Relaxed crystal structures

KCu4AsS4 (P21), relaxed in PBE:
{"group": "P2_1", "cell": {"a": 6.578, "b": 6.456, "c": 9.685, "beta": 103.21}, "sites": [["K", "2a", 0.1697, 0, 0.1362], ["Cu", "2a", 0.1352, 0.4986, 0.3896], ["Cu", "2a", 0.2058, 0.1498, 0.547], ["Cu", "2a", 0.4188, 0.1218, 0.8753], ["Cu", "2a", 0.4792, 0.861, 0.5119], ["As", "2a", 0.3016, 0.6491, 0.7454], ["S", "2a", 0.0381, 0.4494, 0.6008], ["S", "2a", 0.1127, 0.9138, 0.8076], ["S", "2a", 0.3482, 0.4471, 0.9462], ["S", "2a", 0.4401, 0.626, 0.3417]]}

K2HfSe3 (Cmc21), relaxed in PBE:
{"group": "Cmc2_1", "cell": {"a": 12.951, "b": 8.638, "c": 7.169}, "sites": [["K", "8b", 0.1593, 0.66, 0.3], ["Hf", "4a", 0, 0.0873, 0.2536], ["Se", "4a", 0, 0.368, 0.1888], ["Se", "8b", 0.139, -0.0267, 0.0213]]}

K3VS4 (Cmc21), relaxed in PBE:
{"group": "Cmc2_1", "cell": {"a": 10.65, "b": 11.491, "c": 7.631}, "sites": [["K", "4a", 0, 0.3168, 0.499], ["K", "8b", 0.2119, -0.0453, 0.0002], ["V", "4a", 0, 0.2397, 0.0006], ["S", "8b", 0.1658, 0.2172, 0.1606], ["S", "4a", 0, 0.4139, 0.8898], ["S", "4a", 0, 0.1105, 0.7921]]}

K2HfTe3 (C2/m), relaxed in PBE:
{"group": "C2/m", "cell": {"a": 7.795, "b": 13.54, "c": 8.62, "beta": 108.21}, "sites": [["Hf", "4g", 0, 0.1693, 0], ["K", "2b", 0, 0.5, 0], ["K", "2c", 0, 0, 0.5], ["K", "4h", 0, 0.3491, 0.5], ["Te", "4i", 0.1869, 0, 0.1985], ["Te", "8j", 0.2614, 0.309, 0.2041]]}

K3NbSe4 (Cmc21), relaxed in PBE:
{"group": "Cmc2_1", "cell": {"a": 11.216, "b": 12.049, "c": 8.067}, "sites": [["K", "4a", 0, 0.3093, 0.499], ["K", "8b", 0.2158, -0.04, 0.002], ["Nb", "4a", 0, 0.2415, -0.0005], ["Se", "8b", 0.1757, 0.2203, 0.1703], ["Se", "4a", 0, 0.4251, 0.8756], ["Se", "4a", 0, 0.1, 0.7846]]}
